Relaxed structures: amorphous SiO2/HfO2 with an oxide layer of 75% Nd and 25% Ge

Each slab has the added oxide between SiO2 below and HfO2 above. Learned potentials melted, quenched and relaxed it. DFT then relaxed only its middle, for up to 12 steps.

A slab (Ge2Hf24Nd6O109Si24), relaxed in r2SCAN:
165
Lattice="10.5 0 0 0 10.5 0 0 0 30" pbc="T T F"
O 8.064 9.692 5.46
O 6.904 7.275 5.701
O 8.141 2.042 5.901
O 1.685 6.778 5.971
O 9.667 7.594 5.976
O 1.143 9.414 5.965
O 4.306 6.373 6.097
Si 8.178 8.204 6.165
O 1.596 1.596 6.279
O 2.412 4.269 6.339
Si 8.206 0.493 6.455
Si 0.683 7.931 6.499
Si 2.838 5.842 6.625
O 10.346 3.455 6.654
Si 0.858 0.258 6.847
Si 5.647 7.048 6.753
Si 1.409 3.101 6.912
O 9.749 0.4 6.969
Si 8.802 3.103 6.978
O 8.108 4.556 7.153
O 6.993 0.261 7.55
O 5.395 8.51 7.483
O 7.948 8.412 7.786
O 6.148 6.028 7.902
O 0.767 7.976 8.129
O 2.857 6.079 8.219
Si 6.639 9.309 8.218
O 8.52 2.298 8.374
O 1.36 10.481 8.37
O 1.627 2.932 8.499
Si 7.375 5.182 8.47
O 8.396 6.251 9.217
Si 0.899 9.18 9.22
O 4.35 2.056 9.39
O 6.852 3.969 9.404
Si 2.854 2.716 9.605
Si 2.532 5.566 9.716
Si 7.9 2.801 9.772
O 6.364 9.384 9.793
O 0.949 5.157 9.936
O 9.889 8.692 9.885
O 3.313 4.21 10
Si 9.001 7.373 10.271
O 6.928 1.667 10.409
O 9.149 3.635 10.463
O 1.877 9.189 10.498
O 3.092 6.647 10.745
Si 5.324 2.028 10.764
O 2.157 1.974 10.864
Si 10.245 4.751 10.935
O 9.716 6.272 11.306
O 7.871 7.918 11.313
Si 6.514 8.846 11.329
O 4.454 0.96 11.681
O 5.447 3.339 11.651
O 5.343 7.781 11.678
Si 3.939 7.059 12.085
Si 2.948 1.403 12.185
Si 1.778 9.1 12.156
O 0.18 4.101 12.373
O 6.684 10.039 12.39
O 0.373 8.592 12.619
O 2.154 0.091 12.757
O 2.986 8.177 12.754
O 4.149 5.782 13.049
O 8.726 2.039 13.063
Si 9.423 3.474 13.348
O 2.934 2.418 13.422
O 8.359 4.698 13.408
Nd 6.044 4.292 13.528
Nd 9.486 7.184 13.629
Hf 7.461 0.616 13.863
Nd 2.186 4.78 14.204
O 8.727 9.485 14.238
O 6.326 2.204 14.582
O 10.365 3.308 14.67
O 0.737 6.539 14.788
Nd 2.655 1.163 15.496
O 7.738 7.385 15.458
O 6.745 9.997 15.58
Si 8.072 9.03 15.689
O 2.9 3.368 15.848
O 6.265 4.809 15.914
O 3.13 5.898 15.977
Si 9.925 2.786 16.18
O 3.138 9.517 16.196
O 8.45 2.054 16.299
O 0.505 1.611 16.536
Ge 6.576 6.458 16.553
Nd 1.835 7.613 16.578
O 4.895 1.143 16.729
Hf 6.324 2.565 16.68
O 5.32 7.647 16.661
O 9.177 9.229 16.803
O 9.893 4.159 17.019
Hf 4.999 9.583 17.205
Hf 3.267 4.506 17.403
O 4.908 3.489 17.925
O 7.318 6.278 18.097
Nd 9.67 0.463 18.191
O 1.737 3.527 18.286
O 10.413 6.812 18.267
O 6.685 9.915 18.311
O 2.314 6.044 18.514
O 7.029 2.485 18.647
O 1.073 9.445 18.556
Hf 10.445 4.792 18.806
O 3.92 9.287 18.928
Ge 0.078 8.141 19.345
O 10.121 2.758 19.43
O 3.367 1.358 19.721
O 4.849 6.141 19.65
O 9.078 8.843 19.747
Hf 5.083 2.591 19.778
O 8.719 4.864 19.893
Hf 6.833 6.073 19.975
Hf 1.766 2.676 20.104
Hf 7.274 9.796 20.15
Hf 2.494 9.934 20.069
O 8.598 0.853 20.194
Hf 8.224 2.827 20.246
O 3.558 3.92 20.256
Hf 3.056 5.86 20.316
O 1.055 0.825 20.649
O 1.34 7.932 20.608
O 6.038 0.989 20.701
O 6.321 4.105 20.657
O 1.102 4.611 20.652
O 6.512 7.94 20.7
O 2.309 2.668 22.302
O 7.565 2.665 22.31
O 2.314 6.164 22.302
O 7.565 6.158 22.307
O 2.309 9.661 22.301
O 7.559 9.667 22.309
O 5.035 2.664 22.495
O 10.285 2.668 22.506
O 5.037 6.164 22.503
O 10.286 6.167 22.499
O 5.033 9.667 22.504
O 10.279 9.664 22.494
Hf 0.895 0.914 22.782
Hf 6.15 0.916 22.793
Hf 0.9 4.418 22.787
Hf 6.152 4.413 22.79
Hf 0.899 7.918 22.784
Hf 6.147 7.915 22.79
Hf 3.562 2.663 23.886
Hf 8.813 2.665 23.897
Hf 3.561 6.163 23.89
Hf 8.815 6.164 23.892
Hf 3.559 9.664 23.889
Hf 8.813 9.663 23.89
O 2.262 0.914 24.255
O 4.704 0.919 24.314
O 7.515 0.918 24.269
O 9.957 0.91 24.31
O 2.264 4.419 24.265
O 4.706 4.41 24.309
O 7.516 4.414 24.268
O 9.959 4.419 24.315
O 2.266 7.916 24.259
O 4.707 7.913 24.314
O 7.518 7.914 24.26
O 9.96 7.917 24.312

A slab (Ge2Hf24Nd6O109Si24), relaxed in r2SCAN:
165
Lattice="10.5 0 0 0 10.5 0 0 0 30" pbc="T T F"
O 3.106 8.949 5.485
O 0.48 10.253 5.514
O 5.95 8.423 5.637
O 4.925 0.256 5.966
O 8.492 9.428 6.073
O 8.967 1.576 6.215
Si 4.584 9.181 6.163
Si 1.683 9.349 6.208
O 7.892 6.78 6.312
Si 9.61 0.079 6.393
Si 7.364 8.308 6.481
O 0.907 7.991 6.602
O 6.48 2.259 6.729
O 8.209 4.13 6.905
O 10.202 5.732 7.024
Si 8.014 2.541 7.137
Si 5.309 1.259 7.17
Si 8.597 5.654 7.255
O 3.987 2.076 7.539
O 2.145 10.183 7.52
Si 0.682 6.831 7.68
O 4.511 8.769 7.757
O 10.131 0.107 7.95
O 2.105 6.207 8.052
O 7.072 8.589 8.064
O 5.833 0.377 8.433
Si 1.116 0.447 8.514
O 1.533 2.036 8.499
O 8.243 2.182 8.709
Si 3.064 2.583 8.737
Si 5.747 9.278 8.703
O 3.358 4.165 8.804
O 8.265 6.064 8.805
O 0.012 7.313 9.085
Si 2.675 5.5 9.372
O 4.103 6.351 9.461
Si 9.206 6.843 9.925
O 1.32 10.343 9.982
O 3.55 2.123 10.236
O 5.282 8.72 10.165
O 8.508 0.222 10.338
Si 8.034 1.748 10.262
Si 4.573 7.295 10.646
O 8.608 8.207 10.554
O 1.781 5.437 10.655
O 6.543 1.679 11.023
O 9.571 5.974 11.234
O 8.923 2.683 11.269
Si 8.873 9.552 11.374
O 5.732 6.548 11.546
O 3.25 7.213 11.625
Si 1.344 10.466 11.595
Si 3.084 2.467 11.752
O 1.73 1.557 11.935
O 10.324 9.924 12.015
Si 2.481 5.745 12.165
O 2.797 3.966 12.281
O 2.413 9.657 12.423
Si 6.094 1.782 12.577
O 7.838 9.523 12.643
O 4.509 2.195 12.662
Si 9.963 5.928 12.829
Si 8.89 2.982 12.876
O 1.1 5.901 13.024
Ge 5.193 6.706 13.202
O 7.295 2.638 13.325
O 9.304 4.478 13.274
O 5.231 8.531 13.314
O 3.684 5.809 13.452
Si 6.574 9.398 13.642
O 5.979 0.472 13.653
O 9.934 1.992 13.668
O 9.432 7.113 13.765
O 6.247 5.977 14.319
Nd 3.06 9.877 14.511
O 2.211 2.019 14.562
Si 0.663 1.607 14.702
Nd 3.356 3.995 14.838
O 0.697 0.001 14.943
O 7.075 8.948 15.087
O 3.106 7.819 15.202
Nd 9.553 8.816 15.236
O 8.38 0.593 16.132
O 0.172 2.43 16.083
O 1.764 4.951 16.138
Nd 6.07 1.251 16.268
Nd 6.542 6.775 16.347
O 4.687 3.079 16.504
O 4.515 10.114 16.64
Ge 9.047 2.084 16.652
O 4.398 5.783 16.694
Hf 2.503 6.752 16.655
O 7.719 3.233 16.768
O 0.804 8.108 16.861
O 8.468 7.98 17.13
Nd 1.03 3.855 18.212
Hf 4.535 4.248 18.163
O 6.458 0.159 18.39
O 9.469 2.344 18.354
O 6.427 5.366 18.397
O 2.971 8.018 18.355
O 6.026 8.09 18.383
O 2.539 0.049 18.482
O 9.536 5.098 18.504
O 2.718 5.438 18.518
Hf 1.067 9.133 18.531
Hf 4.451 9.472 18.507
Hf 7.91 9.099 18.607
O 9.757 10.107 18.554
O 3.181 2.845 18.922
Hf 7.881 3.859 18.88
O 5.975 2.879 18.989
O 0.825 7.626 19.821
Hf 9.755 1.116 20.041
Hf 2.561 1.322 20.033
Hf 6.142 6.652 20.04
O 8.102 7.634 19.964
Hf 6.407 1.274 20.1
O 0.847 2.348 20.058
Hf 9.757 6.297 20.082
Hf 2.802 6.633 20.082
O 4.511 0.262 20.295
O 8.087 2.421 20.351
O 4.537 5.244 20.386
O 4.48 7.822 20.354
O 0.965 5.198 20.542
O 0.968 10.351 20.527
O 7.951 10.368 20.496
O 7.926 5.146 20.55
O 2.722 1.071 22.157
O 6.223 1.07 22.16
O 9.723 1.071 22.16
O 2.724 6.323 22.166
O 6.223 6.318 22.163
O 9.726 6.323 22.163
O 2.726 3.795 22.355
O 6.225 3.792 22.357
O 9.726 3.795 22.36
O 2.726 9.043 22.358
O 6.226 9.042 22.355
O 9.725 9.043 22.357
Hf 0.976 4.91 22.648
Hf 4.476 4.909 22.645
Hf 7.976 4.907 22.645
Hf 0.974 10.158 22.641
Hf 4.477 10.156 22.64
Hf 7.977 10.158 22.643
Hf 2.725 2.32 23.742
Hf 6.225 2.32 23.746
Hf 9.725 2.32 23.746
Hf 6.225 7.571 23.747
Hf 9.725 7.572 23.747
Hf 2.724 7.572 23.75
O 0.975 1.025 24.113
O 4.475 1.024 24.111
O 7.976 1.024 24.117
O 0.974 6.276 24.121
O 4.477 6.275 24.119
O 7.976 6.275 24.116
O 0.978 3.465 24.17
O 4.475 3.466 24.17
O 7.974 3.466 24.172
O 0.975 8.719 24.17
O 4.476 8.717 24.171
O 7.973 8.716 24.171

A slab (Ge2Hf24Nd6O109Si24), relaxed in r2SCAN:
165
Lattice="10.5 0 0 0 10.5 0 0 0 29" pbc="T T F"
O 5.563 3.87 5.215
O 8.309 4.967 5.229
O 2.836 3.386 5.449
O 0.028 6.51 5.488
O 0.514 9.245 5.604
O 0.252 3.848 5.712
O 1.137 1.319 5.907
Si 7.028 4.199 5.917
Si 9.777 5.136 5.951
O 6.629 0.207 6.109
O 9.182 0.542 6.128
O 7.637 2.713 6.125
Si 4.324 3.213 6.091
O 4.456 1.588 6.22
Si 1.472 2.885 6.185
Si 0.607 7.782 6.319
O 4.326 9.26 6.268
Si 0.201 0.11 6.439
Si 7.81 1.194 6.625
O 2.194 7.564 6.637
Si 5.103 0.162 6.661
O 6.644 5.121 7.212
Si 3.623 8.075 7.207
O 4.559 6.758 7.421
O 4.365 4.037 7.513
O 9.522 5.233 7.538
O 10.154 7.907 7.642
O 1.792 2.909 7.777
Si 5.218 5.362 7.98
O 0.399 10.289 8.061
O 7.838 1.337 8.226
O 5.194 0.178 8.269
O 3.38 8.829 8.633
Si 10.381 8.952 8.874
O 10.287 2.12 9.118
Si 9.352 4.919 9.108
Si 1.085 3.096 9.238
O 8.304 3.682 9.317
Si 8.676 2.121 9.354
Si 4.142 10.08 9.366
O 0.407 4.568 9.528
O 5.314 5.37 9.552
O 9.089 9.429 9.708
O 2.77 0.349 9.849
O 1.056 8.607 9.965
O 8.755 6.037 10.116
O 2.128 2.908 10.48
O 4.958 9.792 10.695
Si 1.691 10.007 10.721
O 8.438 1.312 10.773
O 0.399 0.422 11.017
Si 5.368 4.693 11.03
Si 9.341 10.46 10.967
O 5.794 3.18 11.219
O 3.739 4.785 11.512
Si 8.151 5.675 11.635
O 4.322 7.421 11.646
O 6.503 5.645 11.764
Nd 2.243 6.948 11.847
Si 2.669 3.575 11.87
O 6.774 8.542 11.855
Si 5.165 8.756 11.943
O 2.285 9.341 12.028
O 8.656 4.291 12.217
O 9.1 9.634 12.292
O 1.429 4.46 12.495
O 8.676 6.951 12.53
Si 8.088 8.462 12.758
O 3.181 2.568 13.039
Nd 7.094 2.885 13.118
O 4.846 9.35 13.404
Si 0.76 4.329 14.036
O 2.111 7.583 14.022
O 5.141 4.093 14.076
O 5.298 1.497 14.239
O 10.21 5.488 14.218
Si 4.27 2.741 14.34
O 7.937 8.644 14.32
Nd 2.54 9.962 14.279
O 8.249 1.312 14.403
O 0.265 2.846 14.372
O 0.487 0.138 14.86
O 2.021 4.912 14.964
Ge 9.866 1.419 15.065
Nd 6.126 9.966 15.235
Nd 8.639 6.544 15.386
Ge 1.769 6.598 15.431
O 3.53 2.745 15.766
Nd 5.171 5.757 15.785
O 3.875 9.409 15.99
O 7.182 4.587 16.055
O 6.622 7.594 16.099
O 0.354 7.261 16.224
O 3.079 6.792 16.58
O 9.584 1.844 16.763
O 5.452 1.924 17.606
O 1.856 1.613 17.717
Hf 6.975 3.353 17.724
O 5.102 4.449 17.703
O 8.751 6.901 17.725
Hf 3.741 8.456 17.747
O 8.825 9.448 17.744
O 5.67 9.666 17.719
Hf 3.548 2.832 17.807
O 1.816 4.183 17.776
O 8.963 4.074 17.947
O 1.77 9.205 17.853
O 5.268 7.108 18.001
Hf 10.469 8.236 18.002
Hf 0.208 2.882 18.075
Hf 7.068 8.084 18.116
O 7.415 1.552 19.01
Hf 1.922 0.253 19.24
Hf 5.522 0.508 19.196
O 0.237 6.66 19.222
Hf 8.868 0.243 19.324
Hf 8.867 5.533 19.306
O 0.035 1.422 19.446
O 3.684 1.45 19.364
Hf 1.889 5.43 19.365
Hf 5.181 5.661 19.383
O 3.337 6.747 19.355
O 6.97 4.213 19.597
O 7.108 6.689 19.609
O 3.697 9.494 19.605
O 0.125 4.164 19.822
O 3.603 4.161 19.762
O 0.075 9.396 19.758
O 7.137 9.504 19.786
O 1.852 0.08 21.404
O 5.357 0.078 21.403
O 8.855 0.082 21.404
O 1.861 5.331 21.417
O 5.36 5.33 21.417
O 8.863 5.335 21.423
O 1.856 2.804 21.609
O 5.359 2.803 21.606
O 8.858 2.807 21.612
O 5.359 8.049 21.602
O 1.86 8.051 21.601
O 8.86 8.053 21.61
Hf 0.109 3.921 21.905
Hf 3.608 3.919 21.898
Hf 7.108 3.921 21.903
Hf 0.11 9.169 21.886
Hf 3.609 9.167 21.884
Hf 7.108 9.166 21.888
Hf 1.855 1.329 22.992
Hf 5.357 1.329 22.991
Hf 8.855 1.329 22.993
Hf 1.862 6.584 22.999
Hf 5.359 6.582 23
Hf 8.861 6.586 23.006
O 0.104 0.034 23.361
O 3.607 0.036 23.355
O 7.105 0.034 23.36
O 0.106 2.475 23.426
O 3.606 2.476 23.421
O 7.105 2.476 23.425
O 0.117 5.288 23.381
O 3.612 5.287 23.372
O 7.109 5.287 23.378
O 0.113 7.732 23.419
O 3.61 7.732 23.42
O 7.108 7.731 23.421

A slab (Ge2Hf24Nd6O109Si24), relaxed in r2SCAN:
165
Lattice="10.5 0 0 0 10.5 0 0 0 29" pbc="T T F"
O 8.124 0.929 5.149
O 9.106 3.44 5.349
O 7.974 6.078 5.292
O 0.269 1.223 5.42
O 7.489 8.835 5.366
O 5.513 0.102 5.462
Si 9.298 1.867 5.787
Si 7.098 10.354 5.81
O 2.879 0.58 5.961
Si 7.268 7.373 6.046
O 4.642 2.486 6.053
Si 8.251 4.642 6.071
O 5.643 7.14 6.086
O 1.047 9.253 6.225
Si 1.318 0.357 6.341
Si 4.408 0.924 6.345
O 6.774 4.021 6.271
O 4.247 4.987 6.308
O 2.831 7.26 6.405
Si 5.257 3.793 6.74
Si 4.265 6.544 6.728
Si 1.547 7.996 7.131
O 7.22 0.104 7.422
O 9.171 1.807 7.407
O 0.276 7.023 7.414
O 9.016 5.047 7.46
O 8.074 7.434 7.479
O 4.71 0.629 7.935
O 1.049 0.831 7.878
Si 9.333 6.546 8.034
O 5.75 8.758 8.239
O 4.401 6.579 8.35
O 5.366 3.629 8.352
O 2.059 8.61 8.539
Si 6.03 10.327 8.476
Si 10.263 1.562 8.559
O 2.837 3.448 8.912
Si 4.953 7.782 9.393
O 0.316 2.782 9.452
Si 4.352 3.519 9.548
O 9.649 0.427 9.582
O 9.374 6.623 9.598
O 6.321 0.042 10.013
Si 2.065 8.547 10.137
Si 1.71 3.294 10.157
O 5.009 2.249 10.301
O 3.663 8.361 10.313
O 4.477 4.717 10.64
O 5.919 7.559 10.738
O 1.153 7.313 10.831
O 1.312 9.858 10.762
Si 9.99 7.185 10.949
Si 10.206 10.172 10.886
Si 5.905 1.166 11.081
O 2.423 2.115 11.09
O 1.484 4.564 11.061
O 9.498 8.718 11.19
O 7.309 1.808 11.554
O 9.375 6.128 12.007
O 4.721 0.718 12.133
O 9.743 0.545 12.178
Si 4.942 4.57 12.197
O 6.596 4.613 12.209
Si 3.453 1.842 12.313
Si 6.043 8.182 12.31
O 6.886 9.524 12.488
Si 8.535 1.623 12.577
O 9.263 3.042 12.822
O 4.34 3.155 12.765
Ge 7.865 5.645 12.817
Nd 1.83 5.839 12.944
O 4.221 5.667 13.096
O 7.067 7.144 13.224
O 4.751 8.256 13.283
O 2.686 1.201 13.536
O 7.991 1.021 13.941
O 0.349 7.546 13.871
Nd 8.689 9.124 14.106
Si 9.639 3.844 14.203
O 0.661 4.288 14.156
O 8.542 5.057 14.291
Nd 4.706 10.249 14.505
O 2.508 6.377 15.338
Nd 4.725 6.573 15.279
Nd 1.344 1.561 15.357
O 5.825 1.726 15.393
O 9.385 2.938 15.525
O 9.687 0.23 15.728
O 3.043 3.167 15.689
O 5.808 4.446 15.742
O 6.917 9.833 15.665
O 2.782 10.41 15.744
Ge 4.771 3.037 15.839
Hf 0.655 7.106 15.778
Hf 7.931 1.333 15.938
O 9.35 8.131 16.127
O 4.689 8.647 16.395
O 0.327 5.466 16.887
O 1.226 8.448 17.159
Hf 9.931 9.51 17.48
O 4.705 3.029 17.642
O 7.82 5.598 17.602
O 4.64 5.722 17.636
Hf 6.094 9.51 17.593
Hf 2.836 9.708 17.638
O 7.943 0.191 17.72
O 1.071 0.418 17.686
O 4.619 0.39 17.75
O 7.935 2.832 17.663
Hf 9.485 4.359 17.777
Nd 2.462 4.53 17.79
O 0.452 3.052 18.134
Hf 6.227 4.37 18.06
O 6.395 7.906 18.726
O 9.221 8.331 18.909
O 3.613 8.39 18.854
Hf 7.795 1.469 19.343
Hf 1.132 1.576 19.344
Hf 4.483 1.706 19.304
O 2.78 2.792 19.314
Hf 8.072 6.825 19.29
Hf 4.495 6.798 19.354
O 6.241 2.845 19.559
O 9.466 5.224 19.589
O 6.267 0.216 19.713
O 2.772 0.289 19.659
O 9.725 0.711 19.686
O 2.945 5.579 19.733
O 6.273 5.531 19.761
O 1.013 1.443 21.411
O 4.513 1.45 21.407
O 8.013 1.45 21.409
O 1.017 6.692 21.415
O 4.514 6.701 21.412
O 8.013 6.702 21.415
O 1.015 4.167 21.605
O 4.514 4.175 21.608
O 8.017 4.176 21.603
O 1.014 9.416 21.596
O 4.515 9.423 21.61
O 8.013 9.424 21.608
Hf 2.763 0.037 21.889
Hf 6.263 0.04 21.895
Hf 9.765 0.039 21.89
Hf 2.764 5.288 21.897
Hf 6.265 5.292 21.893
Hf 9.768 5.29 21.896
Hf 1.013 2.699 22.996
Hf 4.513 2.702 22.993
Hf 8.014 2.706 22.992
Hf 1.014 7.954 22.994
Hf 4.513 7.952 22.998
Hf 8.013 7.955 22.999
O 2.763 1.407 23.361
O 6.261 1.412 23.364
O 9.763 1.409 23.363
O 2.762 3.849 23.425
O 6.266 3.852 23.417
O 9.764 3.851 23.422
O 2.767 6.659 23.369
O 6.262 6.661 23.367
O 9.764 6.661 23.367
O 2.759 9.101 23.42
O 6.264 9.103 23.427
O 9.768 9.104 23.419

A slab (Ge2Hf24Nd6O109Si24), relaxed in r2SCAN:
165
Lattice="10.5 0 0 0 10.5 0 0 0 29" pbc="T T F"
O 7.371 4.934 5.203
O 4.651 5.591 5.175
O 9.384 2.866 5.445
O 2.756 3.813 5.411
O 6.246 7.569 5.39
O 1.428 1.684 5.45
O 9.777 0.232 5.715
Si 6.162 5.963 5.692
O 4.251 1.66 5.877
Si 10.389 1.69 6.019
Si 8.045 3.649 6.032
Si 3.29 5.213 5.994
O 2.093 6.323 6.006
O 6.211 10.37 6.016
Si 2.782 2.344 6.099
O 6.855 2.518 6.055
O 8.3 8.687 6.163
Si 6.706 8.83 6.336
O 0.492 8.458 6.353
Si 5.757 1.38 6.49
Si 9.676 9.382 6.599
Si 1.117 7.121 7.045
O 6.214 5.723 7.298
O 8.59 4.231 7.471
O 3.717 4.89 7.524
O 10.267 6.33 7.531
O 10.495 1.789 7.651
O 2.528 2.356 7.718
O 6.161 8.542 7.833
O 5.701 1.542 8.103
O 9.468 9.701 8.169
O 0.676 4.146 8.335
Si 9.78 4.975 8.297
Si 5.046 5.304 8.33
O 2.06 7.514 8.316
Si 1.121 2.605 8.492
O 8.27 1.716 8.599
Si 8.765 0.248 9.148
O 4.795 6.718 9.066
Si 6.791 1.437 9.268
Si 5.956 7.842 9.263
O 5.373 4.247 9.498
O 7.22 10.389 9.634
O 9.174 5.251 9.695
O 7.372 7.182 9.702
Si 1.726 7.727 9.903
O 1.264 2.251 10.106
O 0.405 8.637 10.186
O 9.646 0.402 10.47
O 5.403 8.701 10.49
O 6.628 2.36 10.57
Si 8.175 6.121 10.58
O 1.334 6.344 10.687
O 2.901 8.462 10.67
Si 6.125 3.881 10.902
Si 0.022 9.789 11.249
O 7.242 5.005 11.273
Si 4.256 8.098 11.474
O 9.22 6.848 11.574
O 1.346 0.075 11.727
Si 1.398 1.72 11.677
Si 0.168 6.124 11.819
O 4.359 6.561 11.842
O 10.382 4.535 11.855
O 2.949 2.163 12.148
O 5.344 3.731 12.288
O 9.695 9.313 12.554
Nd 3.343 4.793 12.764
O 4.3 9.055 12.792
O 6.923 9.568 12.784
O 0.407 2.163 12.951
O 0.714 6.401 13.324
Si 8.349 9.238 13.517
Si 5.525 9.695 13.624
O 5.204 0.833 13.707
Ge 3.562 1.595 13.793
Hf 10.44 4.085 13.767
O 8.21 7.678 14.01
Nd 6.496 2.913 14.362
O 4.038 3.124 14.5
O 3.416 6.22 14.464
O 8.825 3.225 14.558
O 1.722 4.419 14.559
O 8.574 10.273 14.714
O 2.486 0.75 14.812
Nd 0.209 0.707 15.108
O 5.693 9.058 15.088
Hf 1.637 6.601 15.333
O 9.718 5.51 15.378
Ge 9.206 7.232 15.361
O 0.191 8.158 15.475
O 6.173 4.71 15.55
Nd 5.167 6.745 15.645
O 0.349 2.662 16.282
O 2.855 7.932 16.305
Nd 2.683 3.511 16.556
Hf 9.101 3.692 16.593
O 7.449 2.608 16.739
O 8.322 7.674 16.773
O 1.403 5.584 17.103
O 4.671 2.444 17.212
Nd 6.294 9.458 17.339
O 0.785 0.074 17.385
O 8.209 0.212 17.431
O 4.342 5.166 17.395
Hf 6.049 3.944 17.613
O 7.898 5.001 17.619
O 4.149 10.284 17.587
Hf 2.423 9.212 17.797
O 5.732 7.364 17.926
Hf 9.474 9.229 17.954
O 0.575 8.115 18.284
O 2.455 2.423 18.629
O 9.554 2.567 18.64
Hf 4.325 1.332 18.896
Hf 0.774 1.443 18.998
Hf 7.866 1.467 19.027
Hf 1.093 6.324 18.973
Hf 4.332 6.352 19.035
Hf 7.828 6.472 19
O 2.877 7.711 19.047
O 8.105 8.421 19.08
O 6.219 2.632 19.196
O 6.141 0.114 19.421
O 9.678 5.708 19.425
O 2.51 0.049 19.514
O 6.135 5.323 19.491
O 9.671 0.055 19.551
O 2.66 5.193 19.552
O 0.888 1.263 21.147
O 4.382 1.261 21.141
O 7.891 1.264 21.139
O 0.888 6.511 21.143
O 4.386 6.512 21.143
O 7.889 6.515 21.141
O 0.886 3.989 21.337
O 4.383 3.99 21.332
O 7.885 3.992 21.334
O 0.888 9.238 21.335
O 4.384 9.24 21.339
O 7.888 9.244 21.335
Hf 2.635 5.11 21.628
Hf 6.135 5.109 21.627
Hf 9.635 5.109 21.627
Hf 2.636 10.358 21.632
Hf 6.136 10.357 21.626
Hf 9.639 10.36 21.628
Hf 0.885 2.525 22.729
Hf 4.384 2.524 22.722
Hf 7.886 2.523 22.722
Hf 0.886 7.774 22.726
Hf 4.386 7.773 22.727
Hf 7.887 7.776 22.723
O 2.637 1.235 23.101
O 6.137 1.234 23.092
O 9.636 1.234 23.098
O 6.133 3.674 23.148
O 2.635 6.484 23.099
O 6.137 6.485 23.095
O 9.636 6.486 23.095
O 2.636 3.676 23.154
O 9.633 3.675 23.152
O 2.635 8.925 23.159
O 6.136 8.925 23.152
O 9.636 8.927 23.153
